Relaxed structures: Fd-3m MgRh2O4(110) on P42/mnm GeO2(110)

1 cell of MgRh2O4(110) on 3 of GeO2(110), with [1-10] along [1-10]; the film is strained by +3.2% and +1.2% in the plane and −1.8% along its normal. The learned potential PET-MAD placed the film on the substrate, for up to three pairs of terminations. DFT then relaxed up to 6 Å on each side of the interface, with the rest of the substrate held and the rest of the film rigid, and the same atoms of each slab alone.

The interface (36 Ge, 16 Mg, 136 O and 32 Rh atoms), relaxed in r2SCAN+rVV10:
220
Lattice="0 6.2219 0 -8.6258 0 0 0 0 56" pbc="T T F"
O -5.753 0.003 6.904
O -2.878 0.003 6.904
O -0.003 0.003 6.904
O -7.189 1.957 8.002
O -4.314 1.957 8.002
O -1.438 1.957 8.002
O -7.19 4.259 7.993
O -4.315 4.259 7.993
O -1.44 4.259 7.993
Ge -7.191 6.22 7.978
Ge -4.315 6.22 7.978
Ge -1.44 6.22 7.978
Ge -5.752 3.109 8.288
Ge -2.877 3.109 8.288
Ge -0.002 3.109 8.288
O -5.75 6.217 9.344
O -2.875 6.217 9.344
O 0 6.217 9.344
O -5.751 3.111 10.085
O -2.876 3.111 10.085
O -0.001 3.111 10.085
Ge -5.751 6.221 11.216
Ge -2.876 6.221 11.216
Ge 0 6.221 11.216
O -7.189 1.223 11.269
O -4.313 1.223 11.269
O -1.438 1.223 11.269
Ge -7.188 3.11 11.325
Ge -4.313 3.11 11.325
Ge -1.438 3.11 11.325
O -7.188 4.997 11.274
O -4.313 4.997 11.274
O -1.438 4.997 11.274
O -5.751 3.111 12.481
O -2.875 3.111 12.481
O 0 3.111 12.481
O -5.751 0 13.172
O -2.875 0 13.172
O 0 0 13.172
Ge -7.188 0 14.382
Ge -4.313 0 14.382
Ge -1.438 0 14.382
O -7.188 1.901 14.382
O -4.313 1.901 14.382
O -1.438 1.901 14.382
Ge -5.751 3.111 14.382
Ge -2.875 3.111 14.382
Ge 0 3.111 14.382
O -7.188 4.321 14.382
O -4.313 4.321 14.382
O -1.438 4.321 14.382
O -5.751 0 15.592
O -2.875 0 15.592
O 0 0 15.592
O -5.751 3.111 16.283
O -2.875 3.111 16.283
O 0 3.111 16.283
Ge -5.751 0 17.493
Ge -2.875 0 17.493
Ge 0 0 17.493
O -7.188 1.21 17.493
O -4.313 1.21 17.493
O -1.438 1.21 17.493
Ge -7.188 3.111 17.493
Ge -4.313 3.111 17.493
Ge -1.438 3.111 17.493
O -7.188 5.012 17.493
O -4.313 5.012 17.493
O -1.438 5.012 17.493
O -5.751 3.111 18.703
O -2.875 3.111 18.703
O 0 3.111 18.703
O -5.751 0 19.394
O -2.875 0 19.394
O 0 0 19.394
Ge -7.171 0.004 20.573
O -7.18 1.901 20.606
O -4.304 1.898 20.635
O -1.449 1.899 20.64
Ge -5.74 3.12 20.614
Ge -0.001 3.121 20.601
O -7.178 4.327 20.58
O -4.294 4.319 20.587
O -1.459 4.317 20.592
Ge -4.304 6.215 20.617
Ge -1.46 6.214 20.574
Ge -2.878 3.11 20.653
O -0.01 6.176 21.739
O -5.728 6.178 21.819
O -2.879 6.209 21.832
O -5.702 3.2 22.498
O -0.002 3.195 22.459
O -2.891 3.176 22.651
O -7.19 1.265 23.403
Ge -0.024 0.097 23.526
Ge -5.745 0.096 23.718
O -1.442 1.259 23.66
Ge -7.157 3.125 23.65
O -1.409 5.045 23.705
Ge -2.86 0.015 23.757
O -4.274 1.261 23.779
Ge -1.375 3.155 23.785
O -7.201 5.058 23.823
Ge -4.352 3.158 23.879
O -4.317 5.058 23.869
O -8.516 3.061 24.877
O -5.848 3.121 24.968
O -2.635 3.111 25.234
O -6.131 0.384 25.499
O -2.726 6.199 25.603
Rh -7.956 6.01 25.743
Mg -7.541 2.941 26.628
Rh -2.316 4.629 26.747
Rh -2.273 1.505 26.77
O -0.099 1.263 26.888
O -0.254 4.68 26.92
O -4.168 1.618 27.094
O -4.214 4.526 27.111
Mg -5.178 6.193 27.082
O -2.233 3.078 28.132
O -2.131 6.167 28.131
Rh -4.323 3.05 28.345
O -6.396 3.019 28.408
Rh -0.102 6.098 28.355
O -6.66 6.113 28.466
O -8.582 1.34 29.798
Rh -6.524 1.463 29.786
O -4.463 1.567 29.809
Mg -1.089 3.011 29.765
O -4.473 4.494 29.838
Rh -6.529 4.567 29.798
O -8.589 4.669 29.832
Mg -3.31 6.136 29.792
O -6.424 3.017 31.145
O -6.61 6.13 31.146
Rh -4.362 3.016 31.265
Rh -0.047 6.124 31.267
O -2.3 3.019 31.383
O -2.11 6.126 31.385
O -0.138 1.337 32.745
Rh -2.204 1.462 32.744
O -4.27 1.582 32.744
Mg -7.62 3.017 32.745
O -4.266 4.445 32.745
Rh -2.204 4.572 32.745
O -0.143 4.694 32.746
Mg -5.412 6.124 32.746
O -2.297 3.019 34.106
O -2.111 6.128 34.105
Rh -4.36 3.013 34.226
Rh -0.049 6.127 34.224
O -6.423 3.015 34.344
O -6.612 6.13 34.343
O -8.579 1.334 35.705
Rh -6.517 1.461 35.705
O -4.455 1.583 35.706
Mg -1.099 3.013 35.705
O -4.451 4.448 35.704
Rh -6.516 4.573 35.703
O -8.583 4.693 35.703
Mg -3.307 6.128 35.704
O -6.424 3.017 37.065
O -6.61 6.13 37.065
Rh -4.362 3.016 37.184
Rh -0.047 6.124 37.186
O -2.3 3.019 37.302
O -2.11 6.126 37.304
O -0.138 1.337 38.664
Rh -2.204 1.462 38.663
O -4.27 1.582 38.663
Mg -7.62 3.017 38.664
O -4.266 4.445 38.664
Rh -2.204 4.572 38.665
O -0.143 4.694 38.666
Mg -5.412 6.124 38.665
O -2.297 3.019 40.025
O -2.111 6.128 40.024
Rh -4.36 3.013 40.145
Rh -0.049 6.127 40.144
O -6.423 3.015 40.264
O -6.612 6.13 40.262
O -8.579 1.334 41.624
Rh -6.517 1.461 41.624
O -4.455 1.583 41.625
Mg -1.099 3.013 41.624
O -4.451 4.448 41.624
Rh -6.516 4.573 41.623
O -8.583 4.693 41.623
Mg -3.307 6.128 41.624
O -6.424 3.017 42.984
O -6.61 6.13 42.984
Rh -4.362 3.016 43.103
Rh -0.047 6.124 43.105
O -2.3 3.019 43.221
O -2.11 6.126 43.223
O -0.146 1.34 44.562
Rh -2.192 1.467 44.582
O -4.265 1.585 44.593
Mg -7.658 3.015 44.596
O -4.263 4.45 44.593
Rh -2.19 4.567 44.583
O -0.144 4.687 44.565
Mg -5.43 6.127 44.553
O -2.28 3.017 45.947
O -2.091 6.128 45.95
Rh -4.335 3.017 46.046
O -6.351 3.021 46.128
O -6.615 6.13 46.147
Rh -0.035 6.127 46.086
Mg -3.414 6.129 47.348
O -8.483 1.405 47.392
O -8.49 4.626 47.391
Rh -6.52 1.462 47.501
O -4.434 1.572 47.547
Rh -6.527 4.573 47.502
Mg -1.008 3.012 47.616
O -4.437 4.461 47.553
O -6.289 3.019 48.74
Rh -4.16 3.011 48.902
O -2.324 2.991 49.064

The strained slab of Fd-3m MgRh2O4(110) alone (16 Mg, 64 O and 32 Rh atoms), relaxed in r2SCAN+rVV10:
112
Lattice="0 6.2219 0 -8.6258 0 0 0 0 38.4" pbc="T T F"
Rh -8.476 6.047 7.438
O -1.92 6.21 7.492
O -6.583 5.428 7.557
Mg -5.216 0.021 8.716
O -0.056 1.3 8.711
Mg -6.961 3.902 8.726
Rh -2.115 1.508 8.788
Rh -2.172 4.663 8.828
O -0.123 4.728 8.85
O -4.104 1.65 8.865
O -4.128 4.573 8.919
O -2.225 3.082 10.148
Rh -4.253 3.092 10.227
O -1.952 6.22 10.159
Rh -8.556 0 10.27
O -6.298 3.112 10.37
O -6.502 6.212 10.377
O -8.453 1.426 11.73
Rh -6.398 1.546 11.726
O -4.346 1.658 11.739
Mg -0.975 3.1 11.705
O -4.342 4.536 11.738
Rh -6.393 4.662 11.736
O -8.453 4.773 11.747
Mg -3.229 6.212 11.736
O -6.303 3.104 13.081
O -6.488 6.217 13.081
Rh -4.241 3.103 13.2
Rh -8.551 6.211 13.202
O -2.178 3.106 13.318
O -1.988 6.213 13.32
O -0.016 1.424 14.68
Rh -2.082 1.55 14.679
O -4.149 1.669 14.679
Mg -7.499 3.104 14.68
O -4.145 4.532 14.68
Rh -2.082 4.659 14.681
O -0.021 4.781 14.682
Mg -5.29 6.211 14.681
O -2.175 3.106 16.041
O -1.99 6.215 16.04
Rh -4.238 3.1 16.162
Rh -8.553 6.214 16.16
O -6.301 3.102 16.28
O -6.491 6.217 16.278
O -8.457 1.421 17.64
Rh -6.395 1.548 17.64
O -4.334 1.67 17.641
Mg -0.977 3.1 17.64
O -4.329 4.535 17.64
Rh -6.395 4.66 17.639
O -8.462 4.78 17.639
Mg -3.186 6.215 17.64
O -6.303 3.104 19
O -6.488 6.217 19
Rh -4.241 3.103 19.119
Rh -8.551 6.211 19.121
O -2.178 3.106 19.237
O -1.988 6.213 19.239
O -0.016 1.424 20.599
Rh -2.082 1.55 20.598
O -4.149 1.669 20.598
Mg -7.499 3.104 20.599
O -4.145 4.532 20.6
Rh -2.082 4.659 20.6
O -0.021 4.781 20.601
Mg -5.29 6.211 20.6
O -2.175 3.106 21.96
O -1.99 6.215 21.959
Rh -4.238 3.1 22.081
Rh -8.553 6.214 22.079
O -6.301 3.102 22.199
O -6.491 6.217 22.197
O -8.457 1.421 23.559
Rh -6.395 1.548 23.559
O -4.334 1.67 23.56
Mg -0.977 3.1 23.56
O -4.329 4.535 23.559
Rh -6.395 4.66 23.558
O -8.462 4.78 23.558
Mg -3.186 6.215 23.559
O -6.303 3.104 24.919
O -6.488 6.217 24.92
Rh -4.241 3.103 25.038
Rh -8.551 6.211 25.04
O -2.178 3.106 25.157
O -1.988 6.213 25.158
O -0.025 1.428 26.498
Rh -2.07 1.554 26.517
O -4.143 1.672 26.528
Mg -7.536 3.102 26.531
O -4.142 4.537 26.528
Rh -2.068 4.654 26.519
O -0.022 4.775 26.5
Mg -5.309 6.215 26.488
O -2.158 3.104 27.882
O -1.969 6.215 27.885
Rh -4.213 3.104 27.981
Rh -8.539 6.214 28.021
O -6.229 3.108 28.063
O -6.494 6.217 28.082
O -8.362 1.492 29.327
O -8.369 4.714 29.326
Mg -3.292 6.216 29.283
Rh -6.399 1.55 29.436
Rh -6.405 4.661 29.437
O -4.313 1.66 29.482
O -4.316 4.549 29.488
Mg -0.887 3.099 29.551
O -6.168 3.107 30.675
Rh -4.038 3.099 30.837
O -2.202 3.079 30.999

The interface (36 Ge, 16 Mg, 136 O and 32 Rh atoms), relaxed in r2SCAN+rVV10:
220
Lattice="0 6.2219 0 -8.6258 0 0 0 0 56" pbc="T T F"
O -5.753 0.003 6.582
O -2.878 0.003 6.582
O -0.003 0.003 6.582
O -7.189 1.957 7.681
O -4.314 1.957 7.681
O -1.438 1.957 7.681
O -7.19 4.259 7.672
O -4.315 4.259 7.672
O -1.44 4.259 7.672
Ge -7.191 6.22 7.657
Ge -4.315 6.22 7.657
Ge -1.44 6.22 7.657
Ge -5.752 3.109 7.967
Ge -2.877 3.109 7.967
Ge -0.002 3.109 7.967
O -5.75 6.217 9.023
O -2.875 6.217 9.023
O 0 6.217 9.023
O -5.751 3.111 9.764
O -2.876 3.111 9.764
O -0.001 3.111 9.764
O -7.189 1.223 10.948
O -4.313 1.223 10.948
O -1.438 1.223 10.948
Ge -5.751 6.221 10.895
Ge -2.876 6.221 10.895
Ge 0 6.221 10.895
Ge -7.188 3.11 11.003
Ge -4.313 3.11 11.003
Ge -1.438 3.11 11.003
O -7.188 4.997 10.953
O -4.313 4.997 10.953
O -1.438 4.997 10.953
O -5.751 3.111 12.16
O -2.875 3.111 12.16
O 0 3.111 12.16
O -5.751 0 12.851
O -2.875 0 12.851
O 0 0 12.851
Ge -7.188 0 14.061
Ge -4.313 0 14.061
Ge -1.438 0 14.061
O -7.188 1.901 14.061
O -4.313 1.901 14.061
O -1.438 1.901 14.061
Ge -5.751 3.111 14.061
Ge -2.875 3.111 14.061
Ge 0 3.111 14.061
O -7.188 4.321 14.061
O -4.313 4.321 14.061
O -1.438 4.321 14.061
O -5.751 0 15.271
O -2.875 0 15.271
O 0 0 15.271
O -5.751 3.111 15.962
O -2.875 3.111 15.962
O 0 3.111 15.962
Ge -5.751 0 17.172
Ge -2.875 0 17.172
Ge 0 0 17.172
O -7.188 1.21 17.172
O -4.313 1.21 17.172
O -1.438 1.21 17.172
Ge -7.188 3.111 17.172
Ge -4.313 3.111 17.172
Ge -1.438 3.111 17.172
O -7.188 5.012 17.172
O -4.313 5.012 17.172
O -1.438 5.012 17.172
O -5.751 3.111 18.382
O -2.875 3.111 18.382
O 0 3.111 18.382
O -5.751 0 19.073
O -2.875 0 19.073
O 0 0 19.073
Ge -1.44 0.013 20.201
Ge -7.141 0.002 20.299
Ge -4.355 0.01 20.304
O -7.194 1.899 20.268
O -4.297 1.906 20.266
O -1.447 1.908 20.266
Ge -5.746 3.104 20.318
Ge -2.878 3.114 20.3
Ge 0 3.107 20.298
O -7.193 4.321 20.315
O -4.304 4.328 20.311
O -1.44 4.334 20.313
O -0.02 0.048 21.445
O -5.745 0.035 21.506
O -2.862 0.036 21.475
O -5.718 3.03 22.193
O -2.862 3.04 22.238
O -0.02 3.024 22.197
Ge -8.605 6.188 23.216
O -7.205 5.005 23.326
Ge -2.896 6.207 23.26
Ge -7.158 3.094 23.409
Ge -4.25 3.061 23.537
Ge -1.435 3.104 23.517
O -4.261 5.003 23.54
O -1.434 5.035 23.476
O -1.418 1.131 23.625
O -7.234 1.139 23.654
O -4.287 1.123 23.693
Ge -5.778 6.124 23.911
O -5.726 3.116 24.571
O -8.58 3.231 24.599
O -2.805 3.105 24.726
O -6.069 5.698 25.596
Rh -0.004 1.961 26.185
Mg -5.753 3.908 26.366
O -6.811 2.301 26.763
Rh -2.287 3.365 27.31
O -0.379 3.493 27.265
Rh -6.471 0.457 27.417
O -8.512 0.551 27.489
O -4.464 0.242 27.602
O -4.317 3.308 27.558
O -6.404 4.91 28.634
Mg -7.6 3.188 28.726
O -2.35 1.903 28.755
Mg -1.172 0.18 28.862
Rh -4.371 1.744 28.911
O -2.306 4.686 28.889
Rh -4.351 4.873 28.87
O -6.408 1.552 29.084
O -4.457 0.166 30.247
Rh -2.196 3.208 30.328
O -4.242 3.313 30.255
Rh -6.512 0.053 30.355
O -0.126 3.154 30.439
O -8.585 0.034 30.472
Mg -3.249 0.035 31.815
O -6.601 1.47 31.815
Rh -0.041 1.595 31.814
O -2.108 1.715 31.814
Mg -5.458 3.15 31.815
O -2.104 4.578 31.815
Rh -0.041 4.705 31.815
O -6.606 4.827 31.816
O -8.575 0.039 33.175
O -0.134 3.152 33.176
Rh -6.513 0.038 33.294
Rh -2.197 3.146 33.296
O -4.45 0.041 33.412
O -4.26 3.148 33.414
Mg -1.145 0.039 34.774
O -6.417 1.467 34.775
Rh -4.354 1.594 34.775
O -2.293 1.716 34.776
Mg -7.562 3.146 34.775
O -2.288 4.581 34.774
Rh -4.354 4.706 34.773
O -6.421 4.826 34.773
O -4.447 0.041 36.135
O -4.262 3.15 36.134
Rh -6.51 0.035 36.256
Rh -2.2 3.149 36.254
O -8.573 0.037 36.374
O -0.137 3.151 36.372
Mg -3.249 0.035 37.735
O -6.601 1.47 37.734
Rh -0.041 1.595 37.733
O -2.108 1.715 37.733
Mg -5.458 3.15 37.734
O -2.104 4.578 37.734
Rh -0.041 4.705 37.734
O -6.606 4.827 37.736
O -8.575 0.039 39.094
O -0.134 3.152 39.095
Rh -6.513 0.038 39.214
Rh -2.197 3.146 39.215
O -4.45 0.041 39.332
O -4.26 3.148 39.333
Mg -1.145 0.039 40.693
O -6.417 1.467 40.694
Rh -4.354 1.594 40.694
O -2.293 1.716 40.695
Mg -7.562 3.146 40.694
O -2.288 4.581 40.694
Rh -4.354 4.706 40.692
O -6.421 4.826 40.692
O -4.447 0.041 42.054
O -4.262 3.15 42.054
Rh -6.51 0.035 42.175
Rh -2.2 3.149 42.173
O -8.573 0.037 42.293
O -0.137 3.151 42.291
Mg -3.249 0.035 43.654
O -6.601 1.47 43.653
Rh -0.041 1.595 43.652
O -2.108 1.715 43.652
Mg -5.458 3.15 43.653
O -2.104 4.578 43.653
Rh -0.041 4.705 43.654
O -6.606 4.827 43.655
O -8.575 0.045 44.989
O -0.127 3.15 45.01
Rh -6.511 0.055 45.13
Rh -2.192 3.147 45.146
O -4.467 0.044 45.219
O -4.242 3.147 45.233
Mg -1.209 0.057 46.513
O -6.398 1.567 46.525
Rh -4.373 1.61 46.599
O -2.318 1.702 46.61
O -2.317 4.598 46.596
Rh -4.369 4.696 46.594
O -6.422 4.862 46.6
Mg -7.567 3.174 46.652
O -4.562 0.022 47.938
O -4.203 3.149 47.873
O -8.562 0.155 48.031
Rh -6.66 6.217 48.032
Rh -2.204 3.105 48.151
O -0.195 3.306 48.161
Mg -3.067 0.042 49.179
Rh -0.089 4.917 49.161
O -2.285 1.726 49.411
O -2.078 4.63 49.437

The strained slab of Fd-3m MgRh2O4(110) alone (16 Mg, 64 O and 32 Rh atoms), relaxed in r2SCAN+rVV10:
112
Lattice="0 6.2219 0 -8.6258 0 0 0 0 38.4" pbc="T T F"
O -6.602 1.431 7.404
O -6.404 4.776 7.526
Mg -5.601 3.068 7.702
Rh -8.488 1.911 7.893
O -8.449 0.238 8.802
Rh -6.478 6.17 8.766
Rh -2.044 3.105 8.854
O -4.134 3.104 8.973
O -0.156 3.399 8.955
O -4.506 0.033 9.071
Mg -1.107 0.06 10.305
O -6.352 1.484 10.311
Rh -4.313 1.58 10.329
O -2.249 1.744 10.32
Rh -4.304 4.718 10.328
O -6.359 4.8 10.333
Mg -7.474 3.162 10.441
O -2.288 4.696 10.439
O -4.441 0.024 11.688
O -4.207 3.15 11.689
Rh -6.485 0.039 11.786
Rh -2.167 3.168 11.8
O -8.542 0.042 11.925
O -0.111 3.151 11.949
Mg -3.217 0.037 13.278
O -6.569 1.472 13.277
Rh -0.009 1.597 13.276
O -2.076 1.717 13.276
Mg -5.426 3.152 13.277
O -2.072 4.58 13.277
Rh -0.009 4.707 13.277
O -6.574 4.829 13.278
O -8.543 0.041 14.637
O -0.102 3.154 14.638
Rh -6.481 0.04 14.756
Rh -2.165 3.147 14.758
O -4.418 0.042 14.874
O -4.228 3.15 14.876
Mg -1.113 0.041 16.236
O -6.385 1.469 16.237
Rh -4.322 1.596 16.237
O -2.261 1.718 16.238
Mg -7.53 3.148 16.237
O -2.256 4.583 16.236
Rh -4.322 4.708 16.235
O -6.389 4.828 16.235
O -4.415 0.043 17.597
O -4.23 3.152 17.596
Rh -6.478 0.036 17.718
Rh -2.168 3.151 17.716
O -8.541 0.038 17.836
O -0.105 3.153 17.834
Mg -3.217 0.037 19.197
O -6.569 1.472 19.196
Rh -0.009 1.597 19.195
O -2.076 1.717 19.195
Mg -5.426 3.152 19.196
O -2.072 4.58 19.196
Rh -0.009 4.707 19.197
O -6.574 4.829 19.198
O -8.543 0.041 20.556
O -0.102 3.154 20.557
Rh -6.481 0.04 20.675
Rh -2.165 3.147 20.677
O -4.418 0.042 20.794
O -4.228 3.15 20.796
Mg -1.113 0.041 22.155
O -6.385 1.469 22.156
Rh -4.322 1.596 22.156
O -2.261 1.718 22.157
Mg -7.53 3.148 22.156
O -2.256 4.583 22.155
Rh -4.322 4.708 22.154
O -6.389 4.828 22.154
O -4.415 0.043 23.516
O -4.23 3.152 23.516
Rh -6.478 0.036 23.637
Rh -2.168 3.151 23.635
O -8.541 0.038 23.755
O -0.105 3.153 23.753
Mg -3.217 0.037 25.116
O -6.569 1.472 25.115
Rh -0.009 1.597 25.114
O -2.076 1.717 25.114
Mg -5.426 3.152 25.115
O -2.072 4.58 25.116
Rh -0.009 4.707 25.116
O -6.574 4.829 25.117
O -8.543 0.047 26.451
O -0.095 3.152 26.472
Rh -6.479 0.057 26.592
Rh -2.16 3.149 26.608
O -4.435 0.045 26.681
O -4.21 3.149 26.695
Mg -1.177 0.059 27.975
O -6.366 1.569 27.987
Rh -4.341 1.612 28.061
O -2.286 1.704 28.072
Mg -7.535 3.176 28.114
O -2.285 4.599 28.058
Rh -4.337 4.698 28.057
O -6.39 4.864 28.062
O -4.171 3.151 29.335
O -4.53 0.024 29.401
O -8.53 0.157 29.493
Rh -6.628 6.219 29.494
Rh -2.172 3.107 29.613
O -0.163 3.308 29.623
Mg -3.035 0.043 30.641
Rh -0.057 4.919 30.623
O -2.253 1.728 30.873
O -2.046 4.632 30.899

The interface (36 Ge, 16 Mg, 136 O and 32 Rh atoms), relaxed in r2SCAN+rVV10:
220
Lattice="0 6.2219 0 -8.6258 0 0 0 0 56" pbc="T T F"
O -5.753 0.003 6.52
O -2.878 0.003 6.52
O -0.003 0.003 6.52
O -7.189 1.957 7.618
O -4.314 1.957 7.618
O -1.438 1.957 7.618
O -7.19 4.259 7.609
O -4.315 4.259 7.609
O -1.44 4.259 7.609
Ge -7.191 6.22 7.594
Ge -4.315 6.22 7.594
Ge -1.44 6.22 7.594
Ge -5.752 3.109 7.904
Ge -2.877 3.109 7.904
Ge -0.002 3.109 7.904
O -5.75 6.217 8.96
O -2.875 6.217 8.96
O 0 6.217 8.96
O -5.751 3.111 9.701
O -2.876 3.111 9.701
O -0.001 3.111 9.701
Ge -5.751 6.221 10.832
Ge -2.876 6.221 10.832
Ge 0 6.221 10.832
O -7.189 1.223 10.885
O -4.313 1.223 10.885
O -1.438 1.223 10.885
Ge -7.188 3.11 10.941
Ge -4.313 3.11 10.941
Ge -1.438 3.11 10.941
O -7.188 4.997 10.89
O -4.313 4.997 10.89
O -1.438 4.997 10.89
O -5.751 3.111 12.098
O -2.875 3.111 12.098
O 0 3.111 12.098
O -5.751 0 12.788
O -2.875 0 12.788
O 0 0 12.788
Ge -7.188 0 13.998
Ge -4.313 0 13.998
Ge -1.438 0 13.998
O -7.188 1.901 13.998
O -4.313 1.901 13.998
O -1.438 1.901 13.998
Ge -5.751 3.111 13.998
Ge -2.875 3.111 13.998
Ge 0 3.111 13.998
O -7.188 4.321 13.998
O -4.313 4.321 13.998
O -1.438 4.321 13.998
O -5.751 0 15.208
O -2.875 0 15.208
O 0 0 15.208
O -5.751 3.111 15.899
O -2.875 3.111 15.899
O 0 3.111 15.899
Ge -5.751 0 17.109
Ge -2.875 0 17.109
Ge 0 0 17.109
O -7.188 1.21 17.109
O -4.313 1.21 17.109
O -1.438 1.21 17.109
Ge -7.188 3.111 17.109
Ge -4.313 3.111 17.109
Ge -1.438 3.111 17.109
O -7.188 5.012 17.109
O -4.313 5.012 17.109
O -1.438 5.012 17.109
O -5.751 3.111 18.319
O -2.875 3.111 18.319
O 0 3.111 18.319
O -5.751 0 19.01
O -2.875 0 19.01
O 0 0 19.01
Ge -4.312 6.213 20.136
Ge -1.413 0 20.23
O -7.175 1.894 20.245
O -4.317 1.886 20.226
O -1.435 1.894 20.236
Ge -5.74 3.113 20.245
O -7.18 4.326 20.215
O -4.317 4.324 20.179
O -1.431 4.329 20.214
Ge -7.212 6.218 20.218
Ge -8.621 3.116 20.263
Ge -2.88 3.115 20.257
O -5.726 6.198 21.382
O -2.913 6.168 21.379
O -8.609 6.208 21.488
O -8.615 3.167 22.141
O -2.915 3.186 22.119
O -5.707 3.169 22.15
Ge -2.884 0.002 23.167
O -1.548 1.217 23.217
Ge -5.729 6.21 23.156
O -7.019 1.222 23.411
Ge -7.129 3.146 23.388
Ge -1.496 3.107 23.403
Ge -0.035 0.049 23.504
O -4.311 1.163 23.481
Ge -4.323 3.119 23.523
O -7.142 5.056 23.488
O -4.316 5.072 23.518
O -1.483 5.053 23.473
O -8.6 2.943 24.514
O -2.883 3.082 24.562
O -5.774 3.14 24.654
Rh -8.32 1.207 25.539
O -1.546 1.21 26.102
O -1.447 4.362 26.235
O -8.105 6.034 27.156
Rh -1.601 2.829 27.327
Mg -7.147 4.317 27.291
Rh -1.588 5.873 27.34
O -8.169 2.694 27.384
Mg -4.575 1.255 27.473
O -3.549 2.868 27.481
O -3.554 5.839 27.493
Rh -8.055 1.19 28.7
O -1.479 1.247 28.675
O -1.7 4.34 28.733
O -6.004 1.184 28.832
O -5.814 4.306 28.817
Rh -3.743 4.332 28.756
Mg -2.7 1.197 30.224
O -7.968 2.594 30.212
Rh -5.917 2.741 30.198
O -3.868 2.859 30.215
Mg -0.452 4.283 30.246
O -3.864 5.763 30.25
Rh -5.912 5.854 30.204
O -7.961 5.958 30.201
O -6.002 1.183 31.561
O -5.817 4.292 31.561
Rh -8.065 1.177 31.682
Rh -3.754 4.291 31.68
O -1.502 1.179 31.8
O -1.692 4.294 31.798
Mg -4.804 1.177 33.161
O -8.156 2.612 33.16
Rh -1.596 2.738 33.159
O -3.663 2.858 33.159
Mg -7.012 4.292 33.16
O -3.658 5.72 33.16
Rh -1.596 5.847 33.161
O -8.161 5.969 33.162
O -1.504 1.181 34.52
O -1.689 4.294 34.521
Rh -8.067 1.18 34.64
Rh -3.752 4.288 34.642
O -6.005 1.183 34.758
O -5.815 4.29 34.76
Mg -2.7 1.181 36.12
O -7.971 2.609 36.12
Rh -5.909 2.736 36.12
O -3.848 2.858 36.121
Mg -0.491 4.288 36.12
O -3.843 5.723 36.12
Rh -5.909 5.849 36.119
O -7.975 5.969 36.119
O -6.002 1.183 37.481
O -5.817 4.292 37.48
Rh -8.065 1.177 37.601
Rh -3.754 4.291 37.599
O -1.502 1.179 37.719
O -1.692 4.294 37.717
Mg -4.804 1.177 39.08
O -8.156 2.612 39.079
Rh -1.596 2.738 39.078
O -3.663 2.858 39.078
Mg -7.012 4.292 39.079
O -3.658 5.72 39.08
Rh -1.596 5.847 39.08
O -8.161 5.969 39.081
O -1.504 1.181 40.439
O -1.689 4.294 40.44
Rh -8.067 1.18 40.559
Rh -3.752 4.288 40.561
O -6.005 1.183 40.677
O -5.815 4.29 40.679
Mg -2.7 1.181 42.039
O -7.971 2.609 42.039
Rh -5.909 2.736 42.039
O -3.848 2.858 42.041
Mg -0.491 4.288 42.04
O -3.843 5.723 42.039
Rh -5.909 5.849 42.038
O -7.975 5.969 42.038
O -6.002 1.183 43.4
O -5.817 4.292 43.399
Rh -8.065 1.177 43.52
Rh -3.754 4.291 43.518
O -1.502 1.179 43.638
O -1.692 4.294 43.637
Mg -4.83 1.181 44.963
O -8.168 2.642 44.988
Rh -1.599 2.738 44.993
O -3.671 2.858 45.019
Mg -6.969 4.29 44.972
O -3.67 5.727 45.018
Rh -1.598 5.847 44.994
O -8.166 5.938 44.993
O -1.498 1.183 46.371
O -1.697 4.294 46.358
Rh -8.041 1.183 46.486
Rh -3.755 4.293 46.501
O -5.979 1.185 46.581
O -5.82 4.297 46.596
Mg -0.096 4.298 47.481
Mg -2.957 1.188 47.674
O -7.88 2.641 47.828
O -7.881 5.953 47.834
Rh -5.906 2.707 47.99
O -3.784 2.912 48.013
O -3.783 5.682 48.008
Rh -5.906 5.884 47.99
O -5.722 1.185 49.155
O -5.796 4.299 49.273
Rh -3.891 4.293 49.519
